Relaxed surfaces of SnCrF7 (Imma)

Miller indices refer to the conventional cell with roughly a = 7.2 Å, b = 11.0 Å, c = 6.8 Å. A slab's termination, or an adsorbate's site, needn't be the most stable one. Unless it was free, the lattice is the bulk crystal's, which may come from another functional.

A (010) slab (4 Cr, 28 F and 4 Sn atoms), relaxed in r2SCAN:
36
Lattice="6.7292 0 0 0 7.2411 0 0 0 25.3407" pbc="T T F"
F 6.075 3.523 6.798
Cr 5.84 3.524 8.521
F 4.25 2.31 8.631
F 4.249 4.734 8.63
F 6.706 1.632 8.657
F 6.704 5.415 8.656
F 1.59 3.524 9.439
F 2.025 7.142 9.388
Sn 0.159 7.144 9.707
Sn 3.404 3.522 9.989
F 5.054 7.143 10.149
F 5.338 3.524 10.512
F 0.484 1.238 11.285
F 0.484 5.808 11.285
F 3.066 2.115 11.377
F 3.066 4.93 11.377
F 1.093 3.523 12.553
Cr 1.684 1.713 12.668
Cr 1.684 5.333 12.668
F 2.276 7.143 12.783
F 0.302 1.31 13.959
F 0.302 5.735 13.96
F 2.885 2.188 14.051
F 2.884 4.858 14.051
F 4.76 7.144 14.824
F 5.044 3.524 15.189
Sn 6.693 7.143 15.347
Sn 3.208 3.523 15.629
F 1.343 3.522 15.948
F 1.778 7.145 15.898
F 5.848 1.114 16.706
F 3.393 1.795 16.68
F 3.391 5.253 16.679
F 5.848 5.93 16.705
Cr 4.258 7.144 16.815
F 4.022 7.143 18.538

A (010) slab with CO added as an adsorbate (1 C, 4 Cr, 28 F, 1 O and 4 Sn atoms), relaxed in r2SCAN with the first 24 atoms held:
38
Lattice="6.7292 0 0 0 7.2411 0 0 0 25.3407" pbc="T T F"
F 6.075 3.523 5.548
Cr 5.84 3.524 7.271
F 6.706 1.632 7.407
F 4.25 2.31 7.381
F 4.249 4.734 7.38
F 6.704 5.415 7.406
F 2.025 7.142 8.138
F 1.59 3.524 8.189
Sn 0.159 7.144 8.457
Sn 3.404 3.522 8.739
F 5.054 7.143 8.899
F 5.338 3.524 9.262
F 0.484 1.238 10.035
F 0.484 5.808 10.035
F 3.066 2.115 10.127
F 3.066 4.93 10.127
F 1.093 3.523 11.303
Cr 1.684 1.713 11.418
Cr 1.684 5.333 11.418
F 2.276 7.143 11.533
F 0.302 1.31 12.709
F 0.302 5.735 12.71
F 2.885 2.188 12.801
F 2.884 4.858 12.801
F 5.122 3.521 13.856
F 4.89 7.148 14.057
Sn 0.169 7.144 14.214
F 2.194 7.142 14.156
Sn 3.301 3.523 14.313
F 1.487 3.526 14.773
F 0.233 1.297 15.5
F 3.564 1.862 15.489
F 3.571 5.186 15.487
F 0.223 5.747 15.498
Cr 3.588 7.144 15.529
F 4.797 7.146 16.818
C 2.154 7.142 17.077
O 1.531 7.14 18.005

A (010) slab with CO added as an adsorbate (1 C, 4 Cr, 28 F, 1 O and 4 Sn atoms), relaxed in r2SCAN with the first 24 atoms held:
38
Lattice="6.7292 0 0 0 7.2411 0 0 0 25.3407" pbc="T T F"
F 6.075 3.523 5.548
Cr 5.84 3.524 7.271
F 6.706 1.632 7.407
F 4.25 2.31 7.381
F 4.249 4.734 7.38
F 6.704 5.415 7.406
F 2.025 7.142 8.138
F 1.59 3.524 8.189
Sn 0.159 7.144 8.457
Sn 3.404 3.522 8.739
F 5.054 7.143 8.899
F 5.338 3.524 9.262
F 0.484 1.238 10.035
F 0.484 5.808 10.035
F 3.066 2.115 10.127
F 3.066 4.93 10.127
F 1.093 3.523 11.303
Cr 1.684 1.713 11.418
Cr 1.684 5.333 11.418
F 2.276 7.143 11.533
F 0.302 1.31 12.709
F 0.302 5.735 12.71
F 2.885 2.188 12.801
F 2.884 4.858 12.801
F 5.143 3.543 13.814
F 4.919 7.233 13.944
F 2.123 0.017 14.139
Sn 0.142 7.113 14.217
Sn 3.317 3.543 14.304
F 1.478 3.352 14.72
F 3.528 5.201 15.424
F 0.172 5.652 15.4
F 3.694 1.946 15.469
Cr 3.565 7.203 15.52
C 0.086 1.453 15.902
F 5.037 7.22 16.55
F 2.231 0.076 16.696
O 0.047 2.156 16.767

A (010) slab (4 Cr, 28 F and 4 Sn atoms), relaxed in r2SCAN with the first 24 atoms held:
36
Lattice="6.7292 0 0 0 7.2411 0 0 0 25.3407" pbc="T T F"
F 6.075 3.523 5.548
Cr 5.84 3.524 7.271
F 6.706 1.632 7.407
F 4.25 2.31 7.381
F 4.249 4.734 7.38
F 6.704 5.415 7.406
F 2.025 7.142 8.138
F 1.59 3.524 8.189
Sn 0.159 7.144 8.457
Sn 3.404 3.522 8.739
F 5.054 7.143 8.899
F 5.338 3.524 9.262
F 0.484 1.238 10.035
F 0.484 5.808 10.035
F 3.066 2.115 10.127
F 3.066 4.93 10.127
F 1.093 3.523 11.303
Cr 1.684 1.713 11.418
Cr 1.684 5.333 11.418
F 2.276 7.143 11.533
F 0.302 1.31 12.709
F 0.302 5.735 12.71
F 2.885 2.188 12.801
F 2.884 4.858 12.801
F 5.141 3.523 13.721
F 4.743 7.143 13.766
Sn 0.001 7.143 14.162
Sn 3.355 3.523 14.303
F 2.041 7.143 14.372
F 1.548 3.523 14.818
F 6.402 1.273 15.434
F 3.663 1.848 15.421
F 3.663 5.198 15.421
F 6.402 5.773 15.434
Cr 3.611 7.143 15.429
F 3.034 7.143 17.066
